Relaxed structures from a DFT study of a Si dangling bond (backed by two O and one Si) near the interface of SiO2 on Si(110)

They can include metastable forms and reference structures, such as a clean host or a free molecule. Learned potentials proposed many of the starting structures, and made any amorphous part.

A reaction's end (FH6O73Si152, net moment 1 μB), relaxed in r2SCAN under constraints:
232
Lattice="10.8886 0 0 0 11.5491 0 -0.1241 0.8352 31.0585" pbc="T T T"
Si 1.549 4.125 0.539
Si 1.518 0.338 0.624
Si 7.953 2.185 0.627
Si 7.994 6.106 0.636
Si 2.899 6.074 0.682
Si 1.468 7.921 0.7
Si 2.751 9.894 0.716
Si 6.66 0.232 0.835
Si 2.926 2.222 0.769
Si 6.7 4.16 0.846
Si 8.097 9.944 0.825
Si 6.72 8.056 0.873
Si 9.528 2.23 2.433
Si 0.056 4.144 2.436
Si 0.036 0.327 2.5
Si 9.546 6.067 2.452
Si 0.018 7.985 2.565
Si 9.57 9.938 2.632
Si 4.099 6.063 2.7
Si 4.021 9.911 2.7
Si 5.373 0.276 2.762
Si 4.076 2.233 2.787
Si 5.429 4.143 2.782
Si 5.406 8.016 2.781
Si 8.206 2.221 4.449
Si 1.318 0.31 4.511
Si 1.31 4.152 4.478
Si 8.208 6.067 4.458
Si 1.321 7.989 4.542
Si 6.838 0.298 4.58
Si 2.66 2.232 4.618
Si 6.858 4.145 4.603
Si 2.676 6.068 4.557
Si 6.85 7.995 4.605
Si 2.658 9.923 4.583
Si 8.199 9.925 4.56
Si 9.515 2.219 6.418
Si -0.026 4.146 6.424
Si 9.513 6.072 6.43
Si -0.02 0.296 6.454
Si 5.436 0.295 6.482
Si 4.073 2.225 6.497
Si 5.445 4.142 6.49
Si 4.073 6.063 6.463
Si -0.02 7.989 6.476
Si 5.436 7.987 6.492
Si 4.071 9.919 6.477
Si 9.522 9.92 6.493
Si 8.141 2.212 8.346
Si 1.351 0.288 8.378
Si 6.781 0.288 8.408
Si 2.706 2.214 8.403
Si 1.343 4.139 8.356
Si 6.785 4.14 8.412
Si 2.709 6.059 8.382
Si 8.139 6.065 8.356
Si 1.353 7.987 8.395
Si 6.778 7.988 8.42
Si 2.712 9.911 8.402
Si 8.138 9.911 8.395
Si -0.03 0.278 10.291
Si 5.409 0.28 10.32
Si 4.054 2.207 10.327
Si 9.502 2.205 10.27
Si -0.036 4.133 10.271
Si 5.41 4.13 10.323
Si 4.059 6.059 10.312
Si 9.503 6.064 10.278
Si -0.023 7.98 10.318
Si 5.411 7.982 10.34
Si 4.055 9.906 10.339
Si 9.507 9.903 10.305
Si 2.67 2.195 12.223
Si 8.128 2.192 12.184
Si 1.32 4.132 12.201
Si 6.775 4.128 12.237
Si 2.685 6.049 12.221
Si 8.133 6.052 12.197
Si 8.14 9.892 12.219
Si 1.32 11.816 12.227
Si 6.774 11.813 12.234
Si 1.322 7.974 12.264
Si 6.77 7.981 12.266
Si 2.686 9.895 12.264
Si 4.053 2.175 14.12
Si 9.504 2.186 14.083
Si -0.048 4.115 14.117
Si 5.387 4.104 14.145
Si 9.478 6.044 14.121
Si 4.055 6.056 14.134
Si -0.047 11.803 14.15
Si -0.053 7.962 14.191
Si 5.389 7.978 14.192
Si 4.019 9.891 14.219
Si 9.479 9.883 14.151
Si 5.397 11.81 14.151
Si 2.739 2.151 16.049
Si 8.189 2.195 16.009
Si 1.421 4.09 15.961
Si 2.681 6.049 16.034
Si 8.047 6.029 15.987
Si 8.048 9.891 16.018
Si 6.743 4.081 16.062
Si 1.303 11.833 16.084
Si 6.769 11.85 16.062
Si 1.264 7.954 16.169
Si 6.681 7.968 16.168
Si 2.643 9.88 16.164
Si 9.448 5.893 17.83
Si 9.604 2.302 17.911
Si 0.14 4.167 17.867
Si 9.377 9.984 17.915
Si 4.067 2.162 17.998
Si 5.396 4.09 18.012
Si 3.984 5.982 17.977
Si 10.577 7.952 17.997
Si -0.056 11.808 18.011
Si 5.43 11.799 17.991
Si 5.268 7.923 18.119
Si 3.991 9.969 18.122
O 8.532 2.696 19.118
H 3.167 2.152 19.193
O 8.546 5.455 19.156
O 0.96 4.313 19.323
O 3.02 5.986 19.331
O 8.472 10.152 19.291
O 6.309 4.088 19.404
O 0.839 11.574 19.389
O 6.317 11.705 19.397
O 6.118 7.667 19.549
O 3.167 10.312 19.538
Si 7.896 4.07 19.693
Si 1.849 5.328 20.213
Si 0.375 7.95 20.205
Si 7.391 10.858 20.234
Si 1.8 10.674 20.322
O 1.153 9.238 20.74
O 0.932 6.557 20.794
Si 6.144 8.155 21.069
O 6.731 9.662 21.131
F 9.645 8.25 21.237
O 8.217 4.018 21.262
O 8.078 11.874 21.305
O 2.465 4.557 21.485
O 1.956 11.453 21.721
O 4.673 8.168 21.766
O 7.024 7.168 22.052
O 3.045 2.121 22.362
O 4.927 3.968 22.365
Si 3.322 3.704 22.527
H 8.929 9.152 22.524
Si 8.709 4.48 22.697
Si 7.684 0.819 22.788
O 6.593 1.992 22.822
O 9.224 6.026 22.77
Si 2.079 0.96 22.93
O 9.939 3.596 23.204
Si 8.147 7.129 23.201
Si 6.054 3.404 23.393
Si 4.484 8.278 23.367
O 8.504 8.839 23.365
O 0.684 1.599 23.45
O 6.988 11.11 23.521
O 9.005 1.18 23.619
O 7.352 4.362 23.602
O 3.316 9.292 23.758
Si 10.196 2.207 23.992
O 4.132 6.823 23.99
O 5.911 8.794 23.999
O 2.917 4.059 24.065
Si 7.205 9.7 24.195
O 2.714 11.76 24.222
O 0.852 9.99 24.558
Si 2.442 10.25 24.736
O 5.323 3.263 24.836
O 7.921 6.923 24.793
H 0.472 9.143 24.803
Si 3.874 3.789 25.356
Si 3.627 6.687 25.535
O 10.118 2.517 25.582
O 2.03 6.979 25.622
O 7.69 9.881 25.705
O 10.333 7.19 25.923
O 9.107 4.899 26.087
O 4.001 5.224 26.109
Si 8.861 6.496 26.074
O 3.239 2.668 26.304
O 4.407 7.84 26.342
O 2.9 10.017 26.274
H 6.842 12.226 26.252
Si 9.473 3.452 26.741
Si 0.853 7.036 26.731
O 5.373 10.268 26.815
Si 6.858 10.855 26.757
Si 4.128 9.281 27.032
O 8.129 2.825 27.394
O 8.141 7.055 27.396
O 1.372 1.296 27.584
O 0.919 5.735 27.646
Si 2.652 2.262 27.745
O 1.079 8.294 27.701
O 10.485 3.601 27.994
O 7.516 10.774 28.218
O 9.873 11.995 28.348
O 2.186 3.613 28.511
O 9.737 9.391 28.497
O 3.761 1.473 28.62
Si 0.814 4.46 28.618
O 3.94 8.957 28.598
O 7.392 4.976 28.675
O 5.928 2.861 28.832
Si 7.452 3.377 28.768
Si 7.433 6.572 28.775
O 5.928 7.169 28.841
Si 0.548 12.112 28.767
Si 0.41 9.167 28.875
O 1.143 10.611 28.924
Si 8.966 10.76 28.899
Si 4.796 8.03 29.631
Si 4.823 2.064 29.695
O 8.31 2.936 30.077
O 8.316 7.005 30.069
O 0.673 1.331 30.183
O 0.578 4.893 30.151
O 0.519 8.501 30.332
O 3.768 7.05 30.405
O 5.57 0.907 30.534
O 8.871 10.855 30.494
O 5.561 9.022 30.64
H 3.557 10.726 30.622
O 4.019 3.042 30.695
H 5.618 5.057 30.768

A reaction's end (FH6O73Si152, net moment 1 μB), relaxed in r2SCAN:
232
Lattice="10.8886 0 0 0 11.5491 0 -0.1241 0.8352 31.0585" pbc="T T T"
Si 1.53 4.1 0.525
Si 1.509 0.318 0.605
Si 7.935 2.159 0.619
Si 7.968 6.083 0.632
Si 2.874 6.048 0.675
Si 1.444 7.9 0.666
Si 2.732 9.87 0.696
Si 6.637 0.209 0.828
Si 2.914 2.203 0.757
Si 6.681 4.134 0.84
Si 8.079 9.927 0.802
Si 6.697 8.037 0.852
Si 9.512 2.2 2.424
Si 0.038 4.116 2.426
Si 9.528 6.041 2.442
Si 0.022 0.299 2.485
Si 0.004 7.959 2.546
Si 9.552 9.909 2.615
Si 4.079 6.042 2.692
Si 4.001 9.885 2.685
Si 5.353 0.251 2.757
Si 4.059 2.208 2.78
Si 5.409 4.12 2.774
Si 5.391 7.995 2.769
Si 8.193 2.196 4.441
Si 8.196 6.043 4.449
Si 1.302 0.283 4.498
Si 1.295 4.128 4.465
Si 1.307 7.965 4.525
Si 8.189 9.901 4.549
Si 6.825 0.272 4.569
Si 2.645 2.207 4.61
Si 6.844 4.122 4.589
Si 2.662 6.044 4.551
Si 6.837 7.971 4.591
Si 2.644 9.898 4.572
Si -0.026 0.276 6.446
Si 9.507 2.197 6.41
Si 10.857 4.127 6.416
Si 9.504 6.051 6.419
Si 5.433 0.277 6.471
Si 4.065 2.204 6.485
Si 5.441 4.124 6.481
Si 4.066 6.043 6.452
Si -0.026 7.969 6.465
Si 5.433 7.971 6.483
Si 4.064 9.899 6.462
Si 9.514 9.898 6.482
Si 8.143 2.199 8.344
Si 1.344 4.125 8.346
Si 1.352 0.274 8.369
Si 6.781 0.275 8.396
Si 2.709 2.202 8.399
Si 6.785 4.124 8.403
Si 2.713 6.047 8.379
Si 8.14 6.053 8.351
Si 1.353 7.971 8.382
Si 6.778 7.974 8.413
Si 2.714 9.898 8.396
Si 8.14 9.898 8.393
Si 4.062 2.2 10.322
Si 9.511 2.197 10.267
Si -0.021 4.128 10.27
Si 5.425 4.125 10.324
Si 4.067 6.05 10.308
Si 9.509 6.055 10.271
Si -0.009 7.974 10.31
Si 5.426 7.976 10.343
Si 4.064 9.898 10.333
Si 9.516 9.895 10.302
Si -0.015 11.821 10.294
Si 5.423 11.823 10.318
Si 2.687 2.199 12.229
Si 8.149 2.196 12.193
Si 1.337 4.133 12.199
Si 6.794 4.127 12.236
Si 2.706 6.054 12.225
Si 8.152 6.056 12.2
Si 8.164 9.897 12.228
Si 1.337 11.816 12.23
Si 6.795 11.812 12.228
Si 1.343 7.977 12.252
Si 6.791 7.984 12.27
Si 2.706 9.9 12.265
Si 4.076 2.185 14.122
Si 9.529 2.194 14.094
Si -0.019 4.126 14.12
Si 4.088 6.069 14.133
Si 9.506 6.06 14.119
Si 5.426 11.824 14.145
Si 5.419 4.114 14.152
Si -0.014 7.976 14.188
Si 5.425 7.994 14.206
Si 4.045 9.904 14.218
Si 9.507 9.891 14.162
Si -0.015 11.816 14.161
Si 8.221 2.203 16.027
Si 1.46 4.108 15.955
Si 2.721 6.065 16.032
Si 8.081 6.051 15.987
Si 8.085 9.906 16.042
Si 2.774 2.167 16.062
Si 6.79 4.095 16.06
Si 1.332 11.849 16.103
Si 6.797 11.859 16.053
Si 1.306 7.969 16.157
Si 6.714 7.988 16.19
Si 2.678 9.899 16.173
Si 9.501 5.931 17.815
Si 9.638 2.326 17.935
Si 0.178 4.187 17.859
Si 9.414 9.977 17.95
Si 4.12 2.182 18.006
Si 5.458 4.108 18.016
Si 4.035 5.986 17.972
Si 10.665 7.967 17.993
Si -0.036 11.82 18.041
Si 5.467 11.806 17.992
Si 4.014 9.98 18.147
Si 5.296 7.937 18.16
O 8.592 2.756 19.141
O 8.585 5.506 19.127
H 3.217 2.181 19.197
O 1.01 4.322 19.293
O 3.093 5.948 19.322
O 8.515 10.128 19.324
O 6.406 11.722 19.342
O 6.367 4.123 19.401
O 0.87 11.592 19.401
O 3.174 10.325 19.538
O 6.101 7.663 19.59
Si 7.953 4.133 19.72
Si 1.904 5.322 20.21
Si 0.343 7.93 20.244
Si 1.806 10.666 20.349
Si 7.422 10.859 20.255
O 1.151 9.235 20.728
O 1.017 6.556 20.773
F 9.805 8.022 20.948
Si 6.123 8.18 21.119
O 6.668 9.703 21.098
O 8.286 4.124 21.275
O 8.073 11.906 21.298
O 2.497 4.516 21.463
O 1.982 11.457 21.734
O 4.637 8.216 21.783
O 6.989 7.197 22.092
H 10.234 10.589 22.305
O 3.096 2.105 22.377
O 4.952 3.986 22.367
Si 3.357 3.693 22.529
Si 8.737 4.589 22.736
Si 7.693 0.832 22.798
O 6.593 2.006 22.796
O 9.199 6.143 22.823
Si 2.092 0.973 22.945
O 9.983 3.706 23.235
Si 8.117 7.267 23.272
O 0.707 1.666 23.42
Si 6.083 3.413 23.392
Si 4.45 8.331 23.39
O 8.419 8.861 23.456
O 9.021 1.281 23.575
O 7.379 4.359 23.612
O 7.017 11.157 23.573
O 3.2 9.268 23.76
Si 10.217 2.28 23.967
O 4.127 6.856 23.999
O 5.818 8.923 24.038
O 2.932 4.06 24.058
Si 7.23 9.705 24.202
O 2.693 11.769 24.251
H 0.368 9.204 24.58
O 0.786 10.067 24.622
O 5.339 3.275 24.835
O 7.827 6.845 24.836
Si 2.386 10.256 24.754
Si 3.891 3.8 25.349
Si 3.613 6.698 25.532
O 10.143 2.531 25.574
O 2.01 6.967 25.623
O 7.597 9.919 25.763
O 10.294 7.161 25.906
O 9.087 4.882 26.12
O 3.997 5.233 26.106
Si 8.816 6.476 26.068
H 6.696 0.711 26.285
O 3.254 2.679 26.304
O 2.862 10.015 26.289
O 4.376 7.844 26.366
Si 9.474 3.436 26.738
Si 0.813 7.029 26.706
Si 6.776 10.889 26.785
O 5.306 10.284 26.964
Si 4.074 9.275 27.063
O 8.134 2.797 27.398
O 8.144 7.036 27.424
O 1.373 1.293 27.573
O 0.894 5.736 27.646
Si 2.648 2.266 27.73
O 1.022 8.286 27.686
O 10.479 3.577 28.004
O 7.479 10.861 28.242
O 9.865 12.015 28.344
O 2.18 3.611 28.51
O 9.691 9.412 28.495
O 3.742 1.468 28.623
Si 0.802 4.455 28.602
O 3.857 8.894 28.625
O 7.375 4.949 28.704
Si 0.542 12.11 28.746
O 5.931 2.83 28.843
Si 7.453 3.35 28.762
Si 7.419 6.548 28.776
O 5.911 7.142 28.856
Si 0.364 9.167 28.851
O 1.116 10.603 28.919
Si 8.936 10.793 28.884
Si 4.763 7.992 29.626
Si 4.81 2.046 29.688
O 8.304 2.908 30.083
O 0.565 4.878 30.146
O 8.299 6.98 30.082
O 0.673 1.324 30.173
O 0.48 8.497 30.315
O 3.768 6.991 30.426
O 5.535 0.882 30.544
O 8.866 10.874 30.492
O 5.518 8.994 30.642
H 3.55 10.704 30.612
O 4.016 3.028 30.7
H 5.596 5.03 30.769

A reaction's end (FH6O73Si152, net moment 1 μB), relaxed in r2SCAN:
232
Lattice="10.8886 0 0 0 11.5491 0 -0.1241 0.8352 31.0585" pbc="T T T"
Si 1.52 4.09 0.534
Si 1.506 0.313 0.606
Si 7.931 2.153 0.618
Si 7.962 6.077 0.645
Si 2.864 6.038 0.684
Si 1.44 7.895 0.666
Si 2.729 9.865 0.697
Si 6.631 0.205 0.827
Si 2.91 2.198 0.763
Si 6.677 4.127 0.845
Si 8.075 9.923 0.804
Si 6.692 8.032 0.859
Si 9.507 2.191 2.425
Si 0.032 4.106 2.432
Si 9.526 6.033 2.447
Si 0.019 0.29 2.485
Si 0.001 7.952 2.546
Si 9.547 9.901 2.617
Si 4.074 6.035 2.697
Si 3.998 9.878 2.686
Si 5.351 0.243 2.757
Si 4.056 2.2 2.783
Si 5.403 4.112 2.777
Si 5.386 7.988 2.775
Si 8.19 2.186 4.441
Si 1.3 0.272 4.498
Si 1.294 4.117 4.468
Si 8.194 6.033 4.451
Si 1.305 7.956 4.524
Si 6.823 0.261 4.569
Si 2.642 2.196 4.612
Si 6.842 4.112 4.589
Si 2.659 6.035 4.555
Si 6.834 7.962 4.595
Si 2.643 9.889 4.573
Si 8.187 9.891 4.551
Si 10.861 0.264 6.446
Si 9.506 2.185 6.408
Si 10.855 4.115 6.418
Si 9.503 6.039 6.419
Si 5.432 0.265 6.471
Si 4.065 2.192 6.484
Si 5.44 4.111 6.481
Si 4.066 6.031 6.454
Si 5.432 7.959 6.487
Si 10.862 7.958 6.462
Si 4.063 9.887 6.462
Si 9.513 9.886 6.483
Si 8.144 2.185 8.343
Si 1.344 4.111 8.345
Si 8.14 6.039 8.349
Si 1.352 0.26 8.367
Si 6.782 0.261 8.395
Si 2.708 2.188 8.397
Si 6.786 4.11 8.401
Si 2.713 6.033 8.378
Si 1.354 7.958 8.376
Si 6.778 7.96 8.416
Si 2.714 9.884 8.395
Si 8.14 9.884 8.394
Si 4.064 2.184 10.317
Si 9.513 2.181 10.265
Si -0.019 4.112 10.27
Si 5.426 4.109 10.32
Si 4.069 6.035 10.305
Si 9.512 6.04 10.265
Si -0.006 7.958 10.302
Si 5.428 7.96 10.347
Si 4.067 9.882 10.33
Si 9.518 9.879 10.302
Si -0.013 11.805 10.293
Si 5.424 11.808 10.316
Si 2.692 2.182 12.225
Si 8.149 2.177 12.188
Si 1.342 4.117 12.198
Si 6.797 4.11 12.229
Si 2.711 6.037 12.222
Si 8.153 6.04 12.189
Si 1.35 7.961 12.24
Si 8.165 9.878 12.227
Si 1.342 11.798 12.227
Si 6.797 11.793 12.225
Si 6.791 7.967 12.276
Si 2.713 9.883 12.262
Si 4.09 2.164 14.113
Si 9.534 2.173 14.085
Si -0.021 4.108 14.114
Si 5.429 4.097 14.148
Si 9.509 6.047 14.103
Si 4.094 6.05 14.131
Si 5.437 11.801 14.147
Si -0.01 7.959 14.168
Si 5.431 7.975 14.221
Si 4.051 9.884 14.217
Si 9.507 9.87 14.161
Si -0.015 11.795 14.153
Si 1.461 4.078 15.944
Si 2.775 2.143 16.04
Si 8.235 2.181 16.02
Si 6.817 4.079 16.046
Si 2.713 6.038 16.019
Si 8.092 6.05 15.973
Si 1.302 7.947 16.138
Si 8.098 9.88 16.053
Si 1.336 11.826 16.09
Si 6.811 11.837 16.056
Si 6.711 7.973 16.22
Si 2.674 9.877 16.163
Si 0.179 4.157 17.847
Si 9.514 5.898 17.796
Si 9.645 2.289 17.932
Si 4.048 5.939 17.939
Si 4.117 2.164 17.977
Si 5.477 4.07 17.988
Si 10.679 7.944 18.005
Si 9.424 9.965 17.969
Si -0.02 11.8 18.031
Si 5.465 11.793 17.983
Si 4.002 9.978 18.139
Si 5.247 7.918 18.18
O 8.568 5.392 19.045
H 3.221 2.181 19.174
O 8.601 2.667 19.158
O 0.981 4.316 19.298
O 3.142 5.834 19.309
O 8.521 10.19 19.326
O 6.361 4.036 19.39
O 0.868 11.593 19.408
O 6.374 11.721 19.354
O 3.183 10.362 19.537
Si 7.949 4.054 19.699
O 5.913 7.62 19.666
Si 1.938 5.261 20.201
Si 0.476 7.917 20.24
Si 7.392 10.856 20.262
F 8.417 7.712 20.355
Si 1.825 10.701 20.362
H 9.345 7.874 20.582
O 1.151 6.554 20.793
O 1.202 9.255 20.765
O 6.624 9.698 21.09
Si 6.01 8.198 21.168
O 8.293 4.107 21.254
O 8.057 11.889 21.31
O 2.475 4.426 21.455
O 1.96 11.494 21.75
O 4.513 8.356 21.808
O 6.721 7.195 22.258
O 3.158 2.078 22.444
O 4.946 4.016 22.364
Si 3.366 3.677 22.546
Si 8.711 4.638 22.702
O 9.081 6.224 22.742
Si 7.692 0.87 22.79
O 6.586 2.039 22.774
Si 2.08 0.997 22.973
O 9.978 3.809 23.246
Si 7.966 7.271 23.304
O 0.711 1.759 23.388
Si 6.078 3.439 23.384
Si 4.354 8.408 23.418
O 8.295 8.864 23.447
O 9.033 1.359 23.517
O 7.368 4.393 23.593
O 7.029 11.222 23.613
O 3.064 9.275 23.819
Si 10.215 2.36 23.941
O 4.098 6.91 24.008
O 2.93 4.078 24.064
O 5.694 9.058 24.078
Si 7.152 9.752 24.218
O 2.607 11.783 24.301
O 0.687 10.116 24.732
O 5.341 3.295 24.831
H 0.25 9.265 24.801
Si 2.293 10.28 24.826
O 7.786 6.837 24.872
Si 3.895 3.821 25.352
Si 3.595 6.719 25.539
O 10.133 2.565 25.555
O 1.986 6.952 25.637
O 7.54 9.927 25.779
O 10.273 7.177 25.911
O 9.075 4.897 26.142
O 4.005 5.256 26.102
Si 8.798 6.488 26.088
H 6.652 0.72 26.318
O 3.26 2.698 26.308
O 2.821 10.043 26.344
O 4.338 7.868 26.386
Si 9.464 3.445 26.739
Si 0.79 7.028 26.716
Si 6.738 10.898 26.817
O 5.27 10.299 27.027
Si 4.037 9.289 27.101
O 8.125 2.799 27.395
O 8.138 7.053 27.446
O 1.369 1.301 27.57
Si 2.644 2.278 27.728
O 0.85 5.743 27.665
O 1.009 8.29 27.687
O 10.47 3.565 28.006
O 7.47 10.871 28.259
O 9.861 12.023 28.347
O 2.17 3.623 28.505
O 9.683 9.42 28.497
O 3.733 1.476 28.623
Si 0.785 4.452 28.61
O 7.371 4.95 28.703
O 3.825 8.883 28.657
Si 0.539 12.117 28.744
O 5.924 2.833 28.844
Si 7.446 3.351 28.761
Si 7.408 6.549 28.789
O 5.898 7.138 28.864
Si 0.356 9.173 28.854
O 1.11 10.608 28.919
Si 8.932 10.802 28.889
Si 4.749 7.981 29.642
Si 4.803 2.048 29.69
O 8.298 2.907 30.081
O 8.289 6.976 30.094
O 0.674 1.328 30.172
O 0.55 4.863 30.158
O 0.474 8.499 30.315
O 3.766 6.969 30.441
O 5.527 0.883 30.544
O 8.869 10.878 30.499
H 3.546 10.701 30.613
O 4.01 3.03 30.703
O 5.507 8.984 30.655
H 5.596 5.026 30.771

A reaction's end (FH6O73Si152, net moment 1 μB), relaxed in r2SCAN:
232
Lattice="10.8886 0 0 0 11.5491 0 -0.1241 0.8352 31.0585" pbc="T T T"
Si 1.524 4.091 0.53
Si 1.504 0.31 0.609
Si 7.928 2.151 0.625
Si 7.962 6.075 0.635
Si 2.868 6.04 0.678
Si 1.439 7.892 0.667
Si 2.727 9.862 0.7
Si 6.631 0.201 0.832
Si 2.909 2.195 0.763
Si 6.675 4.126 0.844
Si 8.073 9.919 0.804
Si 6.69 8.029 0.853
Si 9.506 2.192 2.429
Si 0.032 4.109 2.43
Si 9.523 6.033 2.444
Si 0.017 0.291 2.488
Si -0.002 7.951 2.547
Si 9.546 9.901 2.617
Si 4.074 6.034 2.695
Si 3.996 9.877 2.688
Si 5.349 0.242 2.761
Si 4.055 2.2 2.785
Si 5.404 4.112 2.778
Si 5.386 7.987 2.771
Si 8.188 2.188 4.445
Si 1.297 0.275 4.501
Si 1.291 4.12 4.469
Si 8.192 6.035 4.452
Si 1.302 7.957 4.527
Si 6.821 0.264 4.573
Si 2.64 2.199 4.614
Si 6.839 4.114 4.593
Si 2.657 6.036 4.553
Si 6.832 7.963 4.594
Si 2.639 9.89 4.575
Si 8.184 9.893 4.552
Si 10.858 0.268 6.45
Si 9.502 2.189 6.414
Si 10.852 4.119 6.42
Si 9.5 6.043 6.423
Si 5.428 0.269 6.475
Si 4.061 2.196 6.488
Si 5.436 4.116 6.485
Si 4.061 6.035 6.455
Si 5.428 7.963 6.486
Si 10.859 7.961 6.467
Si 4.059 9.891 6.465
Si 9.51 9.89 6.485
Si 8.139 2.191 8.348
Si 1.34 4.117 8.349
Si 1.348 0.266 8.372
Si 6.776 0.267 8.4
Si 2.704 2.194 8.403
Si 6.78 4.117 8.406
Si 2.708 6.039 8.382
Si 8.135 6.045 8.355
Si 1.349 7.963 8.384
Si 6.773 7.966 8.416
Si 2.71 9.89 8.4
Si 8.135 9.89 8.395
Si 4.059 2.192 10.326
Si 9.507 2.189 10.27
Si -0.025 4.12 10.274
Si 5.421 4.117 10.327
Si 4.063 6.042 10.311
Si 9.505 6.047 10.274
Si -0.013 7.966 10.312
Si 5.422 7.968 10.346
Si 4.06 9.89 10.338
Si 9.512 9.887 10.304
Si -0.019 11.813 10.297
Si 5.419 11.815 10.323
Si 2.683 2.191 12.233
Si 8.145 2.188 12.197
Si 1.333 4.125 12.203
Si 6.791 4.119 12.239
Si 2.701 6.046 12.227
Si 8.149 6.048 12.203
Si 8.161 9.889 12.23
Si 1.333 11.808 12.233
Si 6.791 11.804 12.233
Si 1.339 7.97 12.255
Si 6.788 7.977 12.273
Si 2.702 9.893 12.27
Si 4.072 2.177 14.126
Si 9.524 2.186 14.099
Si -0.023 4.117 14.126
Si 4.085 6.061 14.134
Si 9.503 6.053 14.123
Si 5.415 4.106 14.154
Si -0.017 7.969 14.191
Si 5.421 7.987 14.209
Si 4.042 9.897 14.223
Si 9.503 9.884 14.164
Si -0.018 11.809 14.164
Si 5.423 11.816 14.151
Si 8.215 2.194 16.032
Si 1.458 4.099 15.959
Si 8.077 6.044 15.99
Si 2.719 6.057 16.033
Si 8.081 9.9 16.043
Si 2.772 2.159 16.067
Si 6.786 4.087 16.062
Si 1.329 11.841 16.107
Si 6.788 11.85 16.063
Si 1.307 7.962 16.157
Si 6.71 7.981 16.192
Si 2.678 9.892 16.18
Si 9.498 5.923 17.817
Si 9.634 2.32 17.938
Si 0.176 4.181 17.863
Si 9.412 9.969 17.947
Si 4.117 2.175 18.013
Si 5.455 4.101 18.019
Si 4.033 5.979 17.971
Si 10.664 7.96 17.99
Si -0.041 11.815 18.043
Si 5.463 11.797 18.009
Si 5.294 7.929 18.163
Si 4.006 9.971 18.163
O 8.589 2.748 19.145
O 8.585 5.499 19.129
H 3.212 2.18 19.202
O 1.006 4.317 19.299
O 3.089 5.943 19.321
O 8.512 10.111 19.321
O 6.365 4.118 19.403
O 0.865 11.593 19.404
O 6.411 11.719 19.355
O 6.104 7.648 19.589
O 3.153 10.299 19.551
Si 7.951 4.127 19.722
Si 1.902 5.319 20.211
Si 0.326 7.924 20.243
Si 7.426 10.844 20.258
Si 1.786 10.659 20.358
O 1.101 9.244 20.744
O 1.016 6.556 20.769
F 9.781 7.994 20.934
Si 6.127 8.164 21.118
O 6.664 9.689 21.096
O 8.283 4.116 21.277
O 8.097 11.872 21.308
O 2.499 4.52 21.467
O 1.957 11.447 21.746
O 4.64 8.195 21.782
O 6.996 7.185 22.09
O 3.087 2.098 22.361
O 4.954 3.967 22.363
Si 3.358 3.684 22.526
Si 8.733 4.575 22.74
Si 7.704 0.812 22.801
O 6.609 1.993 22.789
O 9.2 6.128 22.828
Si 2.093 0.968 22.95
O 9.975 3.686 23.237
Si 8.122 7.259 23.273
H 0.643 7.529 23.305
O 0.714 1.66 23.439
Si 6.085 3.393 23.389
Si 4.454 8.318 23.388
O 8.426 8.854 23.45
O 9.033 1.25 23.58
O 7.375 4.347 23.615
O 7.014 11.144 23.575
O 3.21 9.266 23.75
Si 10.216 2.264 23.976
O 4.121 6.846 23.999
O 5.824 8.904 24.036
O 2.935 4.045 24.057
Si 7.234 9.691 24.203
O 2.717 11.771 24.25
H 0.438 9.213 24.309
O 0.799 10.05 24.616
Si 2.398 10.256 24.745
O 5.338 3.249 24.83
O 7.827 6.839 24.835
Si 3.895 3.785 25.347
Si 3.615 6.684 25.534
O 10.133 2.519 25.581
O 2.011 6.945 25.63
O 7.599 9.905 25.763
O 10.289 7.138 25.916
O 9.068 4.867 26.121
O 4.01 5.22 26.1
Si 8.809 6.465 26.071
O 3.253 2.671 26.307
O 2.867 10.014 26.282
H 6.7 12.247 26.282
O 4.374 7.835 26.365
Si 9.465 3.427 26.743
Si 0.81 7.024 26.709
Si 6.778 10.876 26.784
O 5.309 10.272 26.964
Si 4.073 9.268 27.06
O 8.129 2.784 27.407
O 8.133 7.026 27.425
O 1.367 1.289 27.575
Si 2.644 2.261 27.732
O 0.892 5.739 27.661
O 1.025 8.286 27.682
O 10.474 3.576 28.005
O 7.478 10.851 28.242
O 9.862 12.009 28.349
O 2.175 3.607 28.51
O 9.69 9.404 28.499
O 3.735 1.462 28.627
Si 0.798 4.451 28.606
O 3.853 8.888 28.623
O 7.371 4.939 28.709
Si 0.539 12.105 28.749
O 5.925 2.822 28.849
Si 7.447 3.341 28.769
Si 7.412 6.539 28.778
Si 0.365 9.162 28.849
O 5.904 7.13 28.859
O 1.115 10.598 28.922
Si 8.935 10.785 28.886
Si 4.756 7.984 29.626
Si 4.803 2.038 29.693
O 8.299 2.899 30.09
O 8.292 6.973 30.084
O 0.67 1.319 30.176
O 0.559 4.864 30.153
O 0.481 8.489 30.313
O 3.759 6.986 30.427
O 5.527 0.874 30.55
O 8.861 10.867 30.495
O 5.512 8.986 30.643
H 3.544 10.696 30.616
O 4.01 3.021 30.705
H 5.589 5.022 30.774
